Relaxed structures from a DFT study of Ni(PF3)4 adsorbed on α-cristobalite SiO2(101) with 4.9 single silanols per nm²

They can include metastable forms and reference structures, such as a clean host or a free molecule. Learned potentials proposed many of the starting structures, and made any amorphous part.

A slab (12 F, 16 H, 1 Ni, 64 O, 4 P and 32 Si atoms), relaxed in r2SCAN+rVV10 with the first 40 atoms held:
129
Lattice="12.8567 0 0 -2.0524 12.6918 0 0 0 29" pbc="T T F"
H 7.08 2.814 5
H 3.353 5.987 5
H -0.375 9.16 5
H 8.755 12.333 5
H 1.73 0.184 5.474
H 10.859 3.357 5.474
H 7.132 6.53 5.474
H 3.405 9.703 5.474
O 5.86 1.102 6.332
O 2.133 4.275 6.332
O 11.262 7.448 6.332
O 7.535 10.621 6.332
Si 6.589 2.542 6.355
Si 2.862 5.715 6.355
Si -0.866 8.888 6.355
Si 8.264 12.061 6.355
Si 2.254 0.294 6.843
O 9.267 0.518 6.773
Si 11.383 3.467 6.843
O 5.539 3.691 6.773
Si 7.656 6.64 6.843
O 1.812 6.864 6.773
Si 3.929 9.813 6.843
O 10.941 10.037 6.773
O 0 2.816 6.898
O 9.129 5.989 6.898
O 5.402 9.162 6.898
O 1.675 12.335 6.898
Si 5.232 0.017 7.345
O 2.383 1.84 7.29
Si 1.505 3.19 7.345
O 11.512 5.013 7.29
Si 10.634 6.363 7.345
O 7.785 8.186 7.29
Si 6.907 9.536 7.345
O 4.058 11.358 7.29
O 7.806 2.577 7.414
O 4.078 5.75 7.414
O 0.351 8.923 7.414
O 9.48 12.096 7.414
Si 9.107 1.718 7.853
O 10.406 2.676 7.864
Si 5.379 4.894 7.854
O 6.681 5.848 7.863
Si 1.65 8.065 7.852
O 2.952 9.02 7.864
Si 10.778 11.237 7.852
O -0.775 12.192 7.864
O 5.232 0.642 8.836
O 1.523 3.83 8.824
O 10.65 7.013 8.821
O 6.95 10.181 8.818
O 8.925 1.132 9.348
O 1.451 7.489 9.349
O 10.572 10.662 9.346
O 5.194 4.345 9.364
O 9.191 5.363 10.24
O 5.447 8.531 10.204
Si 6.248 9.939 10.241
Si 4.569 0.423 10.29
O 0.057 2.18 10.251
Si 0.844 3.595 10.264
Si 9.976 6.78 10.263
O 1.705 11.714 10.293
O 5.232 11.16 10.534
O 3.587 1.658 10.635
O -0.172 4.809 10.586
O 8.959 7.987 10.6
Si 9.389 1.36 10.885
Si 5.662 4.57 10.9
Si 1.919 7.706 10.885
Si 11.042 10.875 10.882
O 3.395 7.103 11.129
O -0.352 10.242 11.12
O 10.857 0.76 11.162
O 9.491 2.931 11.231
O 7.129 3.961 11.158
O -1.678 12.442 11.246
O 5.778 6.137 11.281
O 2.037 9.273 11.254
O 5.74 0.418 11.41
Si 12.409 1.131 11.389
O 2.003 3.625 11.392
Si 8.682 4.318 11.378
O 11.138 6.799 11.389
Si 4.934 7.509 11.362
O 7.383 9.952 11.391
Si 1.184 10.638 11.397
Si -0.403 5.926 11.739
Si 8.716 9.107 11.749
Si 5.022 12.249 11.713
O 8.328 0.573 11.826
Si 3.338 2.793 11.767
O 4.603 3.796 11.846
O 0.872 6.917 11.835
O 9.977 10.114 11.833
O 8.941 4.984 12.843
O 5.133 8.254 12.803
O -0.201 1.799 12.854
O 1.349 11.266 12.885
H 4.928 10.499 13.119
O 4.774 11.455 13.117
H 0.705 1.744 13.189
O 2.973 2.126 13.204
H 9.857 4.957 13.156
O -0.766 5.197 13.15
H 6.018 8.206 13.191
O 8.372 8.392 13.17
H -0.367 4.339 13.332
H 2.225 11.232 13.285
H 8.773 7.535 13.354
H 3.559 1.463 13.58
F 7.39 2.537 13.9
F 7.852 11.613 13.945
F 9.718 2.164 14.114
F 5.166 0.568 14.718
P 8.419 2.064 14.973
F 6.431 10.078 15.043
P 7.107 11.466 15.307
F 8.572 3.415 15.74
F 3.458 11.134 15.671
P 3.961 12.6 15.873
Ni 8.023 0.343 16.049
F 8.31 10.95 16.155
F 5.059 0.291 17.047
P 8.505 0.657 18.036
F 9.346 1.911 18.428
F 7.294 12.279 18.799
F 7.365 0.826 19.087

A slab (12 F, 16 H, 1 Ni, 64 O, 4 P and 32 Si atoms), relaxed in r2SCAN+rVV10 with the first 40 atoms held:
129
Lattice="12.8567 0 0 -2.0524 12.6918 0 0 0 29" pbc="T T F"
H 7.08 2.814 5
H 3.353 5.987 5
H -0.375 9.16 5
H 8.755 12.333 5
H 1.73 0.184 5.474
H 10.859 3.357 5.474
H 7.132 6.53 5.474
H 3.405 9.703 5.474
O 5.86 1.102 6.332
O 2.133 4.275 6.332
O 11.262 7.448 6.332
O 7.535 10.621 6.332
Si 6.589 2.542 6.355
Si 2.862 5.715 6.355
Si -0.866 8.888 6.355
Si 8.264 12.061 6.355
Si 2.254 0.294 6.843
O 9.267 0.518 6.773
Si 11.383 3.467 6.843
O 5.539 3.691 6.773
Si 7.656 6.64 6.843
O 1.812 6.864 6.773
Si 3.929 9.813 6.843
O 10.941 10.037 6.773
O 0 2.816 6.898
O 9.129 5.989 6.898
O 5.402 9.162 6.898
O 1.675 12.335 6.898
Si 5.232 0.017 7.345
O 2.383 1.84 7.29
Si 1.505 3.19 7.345
O 11.512 5.013 7.29
Si 10.634 6.363 7.345
O 7.785 8.186 7.29
Si 6.907 9.536 7.345
O 4.058 11.358 7.29
O 7.806 2.577 7.414
O 4.078 5.75 7.414
O 0.351 8.923 7.414
O 9.48 12.096 7.414
Si 9.106 1.718 7.851
O 10.407 2.675 7.864
Si 5.378 4.894 7.854
O 6.681 5.848 7.863
Si 1.65 8.065 7.852
O 2.953 9.021 7.863
Si 10.779 11.237 7.853
O -0.775 12.193 7.863
O 5.232 0.651 8.831
O 1.52 3.831 8.824
O 10.645 7.006 8.824
O 6.948 10.181 8.818
O 8.919 1.131 9.344
O 10.58 10.659 9.348
O 5.191 4.339 9.361
O 1.46 7.49 9.351
O 5.455 8.532 10.215
Si 6.249 9.944 10.244
Si 4.564 0.431 10.28
O 0.052 2.192 10.257
Si 0.841 3.605 10.265
O 9.176 5.372 10.26
Si 9.97 6.783 10.268
O 1.703 11.72 10.278
O 5.229 11.161 10.536
O 3.577 1.662 10.625
O -0.171 4.822 10.586
O 8.961 8 10.598
Si 9.385 1.362 10.879
Si 5.657 4.563 10.899
Si 1.925 7.715 10.887
Si 11.048 10.88 10.884
O 3.399 7.113 11.143
O -0.345 10.255 11.136
O 10.855 0.762 11.15
O 9.491 2.933 11.222
O 7.121 3.946 11.158
O 2.042 9.284 11.247
O -1.678 12.448 11.238
O 5.778 6.131 11.275
O 5.736 0.43 11.399
Si 12.404 1.133 11.385
O 1.998 3.632 11.395
Si 8.671 4.312 11.386
O 11.133 6.803 11.395
Si 4.942 7.507 11.37
O 7.387 9.971 11.392
Si 1.194 10.651 11.395
Si -0.402 5.938 11.741
Si 8.717 9.118 11.749
Si 5.014 12.257 11.707
O 8.328 0.571 11.82
Si 3.329 2.792 11.763
O 4.594 3.795 11.845
O 0.871 6.932 11.834
O 9.982 10.12 11.837
O 5.16 8.239 12.814
O -0.213 1.786 12.859
O 8.915 4.96 12.86
O 1.385 11.291 12.876
H 4.984 10.543 13.141
O 4.734 11.477 13.113
H 0.692 1.734 13.195
O 2.967 2.114 13.195
H 9.824 4.912 13.19
O -0.755 5.211 13.155
H 6.054 8.193 13.183
O 8.36 8.398 13.165
H 2.271 11.258 13.256
H -0.328 4.371 13.351
H 8.781 7.556 13.364
H 3.517 1.403 13.535
F 6.639 2.145 13.785
F 9.845 1.998 14.033
F 8.22 12.362 14.02
F 5.12 0.687 14.831
P 9.756 0.77 14.993
P 6.447 1.464 15.177
F 6.281 10.141 15.19
F 11.084 1.012 15.776
F 5.78 2.668 15.911
F 4.086 10.629 15.895
Ni 8.014 0.466 16.072
P 5.541 11.134 16.148
F 5.801 10.363 17.481
P 8.274 1.178 17.997
F 7.976 2.678 18.302
F 9.682 1.095 18.662
F 7.447 0.551 19.162

A slab (12 F, 16 H, 1 Ni, 64 O, 4 P and 32 Si atoms), relaxed in r2SCAN+rVV10 with the first 40 atoms held:
129
Lattice="12.8567 0 0 -2.0524 12.6918 0 0 0 29" pbc="T T F"
H 7.08 2.814 5
H 3.353 5.987 5
H -0.375 9.16 5
H 8.755 12.333 5
H 1.73 0.184 5.474
H 10.859 3.357 5.474
H 7.132 6.53 5.474
H 3.405 9.703 5.474
O 5.86 1.102 6.332
O 2.133 4.275 6.332
O 11.262 7.448 6.332
O 7.535 10.621 6.332
Si 6.589 2.542 6.355
Si 2.862 5.715 6.355
Si -0.866 8.888 6.355
Si 8.264 12.061 6.355
Si 2.254 0.294 6.843
O 9.267 0.518 6.773
Si 11.383 3.467 6.843
O 5.539 3.691 6.773
Si 7.656 6.64 6.843
O 1.812 6.864 6.773
Si 3.929 9.813 6.843
O 10.941 10.037 6.773
O 0 2.816 6.898
O 9.129 5.989 6.898
O 5.402 9.162 6.898
O 1.675 12.335 6.898
Si 5.232 0.017 7.345
O 2.383 1.84 7.29
Si 1.505 3.19 7.345
O 11.512 5.013 7.29
Si 10.634 6.363 7.345
O 7.785 8.186 7.29
Si 6.907 9.536 7.345
O 4.058 11.358 7.29
O 7.806 2.577 7.414
O 4.078 5.75 7.414
O 0.351 8.923 7.414
O 9.48 12.096 7.414
Si 10.776 11.237 7.85
Si 9.108 1.718 7.852
O 10.408 2.677 7.864
Si 5.379 4.894 7.856
O 6.681 5.848 7.863
Si 1.649 8.065 7.853
O 2.952 9.02 7.865
O -0.774 12.188 7.866
O 5.237 0.622 8.844
O 1.531 3.827 8.826
O 10.659 7.014 8.819
O 6.946 10.178 8.819
O 8.935 1.138 9.349
O 10.541 10.659 9.338
O 5.196 4.346 9.366
O 1.444 7.5 9.354
O 0.108 2.14 10.249
O 9.208 5.346 10.224
O 5.462 8.52 10.214
Si 4.598 0.408 10.31
Si 0.869 3.57 10.27
Si 9.989 6.764 10.259
Si 6.26 9.931 10.251
O 1.716 11.707 10.332
O 3.617 1.646 10.644
O -0.166 4.765 10.602
O 8.966 7.963 10.604
O 5.243 11.147 10.557
Si 9.417 1.362 10.88
Si 5.675 4.564 10.901
Si 1.919 7.688 10.891
Si 11.041 10.841 10.866
O -0.354 10.181 11.037
O 10.886 0.753 11.142
O 7.145 3.953 11.144
O 3.399 7.089 11.107
O 9.52 2.931 11.238
O 5.787 6.13 11.291
O 2.02 9.246 11.312
O -1.659 12.4 11.259
O 5.774 0.403 11.42
Si 12.44 1.1 11.385
O 2.028 3.61 11.397
Si 8.698 4.311 11.37
O 11.153 6.775 11.383
Si 4.934 7.499 11.364
O 7.405 9.938 11.39
Si 1.163 10.614 11.388
Si -0.397 5.893 11.743
Si 5.064 12.247 11.734
O 8.36 0.583 11.825
Si 3.364 2.779 11.776
O 0.883 6.879 11.838
Si 8.726 9.081 11.755
O 9.997 10.078 11.838
O 4.626 3.786 11.854
O 8.944 4.995 12.83
O 5.088 8.24 12.81
O -0.178 1.771 12.85
O 1.318 11.309 12.851
H 4.781 10.531 13.142
H 0.729 1.732 13.185
O 3.006 2.105 13.21
H 9.854 4.958 13.159
O -0.765 5.179 13.161
H 5.97 8.255 13.206
O 8.39 8.359 13.173
O 4.942 11.483 13.162
H -0.384 4.313 13.339
H 8.715 7.461 13.307
H 3.6 1.435 13.565
H 1.302 10.749 13.63
F 7.438 2.523 13.91
F 7.907 11.569 13.958
F 9.763 2.133 14.117
F 5.205 0.588 14.701
P 8.464 2.032 14.979
F 6.493 10.032 15.071
P 7.149 11.431 15.313
F 3.476 11.115 15.584
F 8.63 3.378 15.753
P 3.99 12.573 15.828
Ni 8.053 0.31 16.044
F 8.355 10.942 16.176
F 5.082 0.226 17.014
P 8.498 0.615 18.04
F 9.322 1.874 18.457
F 7.283 12.24 18.814
F 7.338 0.768 19.075

A slab (12 F, 16 H, 1 Ni, 64 O, 4 P and 32 Si atoms), relaxed in r2SCAN+rVV10 with the first 40 atoms held:
129
Lattice="12.8567 0 0 -2.0524 12.6918 0 0 0 29" pbc="T T F"
H 7.08 2.814 5
H 3.353 5.987 5
H -0.375 9.16 5
H 8.755 12.333 5
H 1.73 0.184 5.474
H 10.859 3.357 5.474
H 7.132 6.53 5.474
H 3.405 9.703 5.474
O 5.86 1.102 6.332
O 2.133 4.275 6.332
O 11.262 7.448 6.332
O 7.535 10.621 6.332
Si 6.589 2.542 6.355
Si 2.862 5.715 6.355
Si -0.866 8.888 6.355
Si 8.264 12.061 6.355
Si 2.254 0.294 6.843
O 9.267 0.518 6.773
Si 11.383 3.467 6.843
O 5.539 3.691 6.773
Si 7.656 6.64 6.843
O 1.812 6.864 6.773
Si 3.929 9.813 6.843
O 10.941 10.037 6.773
O 0 2.816 6.898
O 9.129 5.989 6.898
O 5.402 9.162 6.898
O 1.675 12.335 6.898
Si 5.232 0.017 7.345
O 2.383 1.84 7.29
Si 1.505 3.19 7.345
O 11.512 5.013 7.29
Si 10.634 6.363 7.345
O 7.785 8.186 7.29
Si 6.907 9.536 7.345
O 4.058 11.358 7.29
O 7.806 2.577 7.414
O 4.078 5.75 7.414
O 0.351 8.923 7.414
O 9.48 12.096 7.414
Si 9.108 1.719 7.85
Si 10.775 11.237 7.85
O 10.408 2.676 7.863
Si 5.378 4.893 7.856
O 6.681 5.847 7.863
Si 1.649 8.066 7.854
O 2.953 9.02 7.865
O -0.774 12.188 7.866
O 5.243 0.629 8.839
O 1.535 3.825 8.827
O 10.662 7.008 8.821
O 6.939 10.175 8.823
O 8.932 1.139 9.346
O 10.539 10.658 9.338
O 5.194 4.34 9.364
O 1.448 7.506 9.358
O 0.12 2.134 10.248
O 9.203 5.343 10.228
O 5.48 8.509 10.232
Si 4.603 0.401 10.3
Si 0.877 3.565 10.273
Si 9.991 6.757 10.261
Si 6.267 9.926 10.262
O 1.73 11.693 10.309
O 3.609 1.627 10.638
O -0.159 4.758 10.609
O 8.972 7.96 10.601
O 5.245 11.133 10.583
Si 9.421 1.363 10.874
Si 5.673 4.549 10.901
Si 1.923 7.688 10.896
Si 11.044 10.835 10.864
O -0.347 10.18 11.027
O 10.891 0.754 11.125
O 7.144 3.935 11.139
O 3.403 7.09 11.11
O 9.528 2.931 11.236
O 5.784 6.112 11.297
O 2.022 9.246 11.327
O -1.657 12.393 11.26
O 5.777 0.401 11.409
Si 12.443 1.094 11.379
O 2.034 3.598 11.403
Si 8.693 4.303 11.37
O 11.154 6.762 11.386
Si 4.941 7.487 11.375
O 7.422 9.941 11.393
Si 1.168 10.616 11.376
Si -0.392 5.888 11.748
Si 5.068 12.253 11.743
O 8.37 0.582 11.82
Si 3.366 2.757 11.774
O 0.886 6.877 11.838
Si 8.736 9.072 11.758
O 10.01 10.067 11.842
O 4.626 3.765 11.851
O -0.181 1.759 12.85
O 8.926 4.985 12.833
O 5.094 8.213 12.828
O 1.318 11.343 12.825
H 0.724 1.715 13.188
O 3.02 2.066 13.206
H 9.827 4.923 13.181
O -0.753 5.177 13.168
H 5.984 8.252 13.204
O 8.399 8.341 13.17
H 4.7 10.594 13.18
O 4.939 11.529 13.19
H 8.712 7.437 13.289
H -0.355 4.32 13.354
H 3.548 1.312 13.488
H 1.267 10.806 13.619
F 6.659 1.97 13.862
F 8.317 12.358 13.99
F 9.876 1.98 14.061
F 5.18 0.566 15.032
P 9.846 0.731 14.999
F 6.535 10.058 15.164
P 6.532 1.327 15.28
F 11.189 0.998 15.749
F 4.304 10.458 15.809
F 5.928 2.565 16.016
Ni 8.148 0.349 16.122
P 5.737 11.001 16.121
F 5.974 10.2 17.441
P 8.442 1.015 18.057
F 9.796 1.691 18.441
F 7.488 2.102 18.647
F 8.369 0.001 19.241

The free adsorbate (12 F, 1 Ni and 4 P atoms), relaxed in r2SCAN+rVV10:
17
pbc="F F F"
Ni 0 0 0.001
F 0.722 3.038 -0.338
P 0.414 1.707 -1.09
F -0.655 2.26 -2.082
F 1.636 1.719 -2.06
F -2.846 0.183 -1.318
P -2.01 -0.456 -0.167
F -2.972 -0.119 1.013
F -2.442 -1.939 -0.382
F 1.945 -1.379 -2.043
P 1.125 -1.573 -0.731
F 2.263 -2.179 0.148
F 0.416 -2.908 -1.115
F 1.382 -0.7 2.734
P 0.47 0.322 1.989
F -0.676 0.4 3.044
F 1.226 1.624 2.397
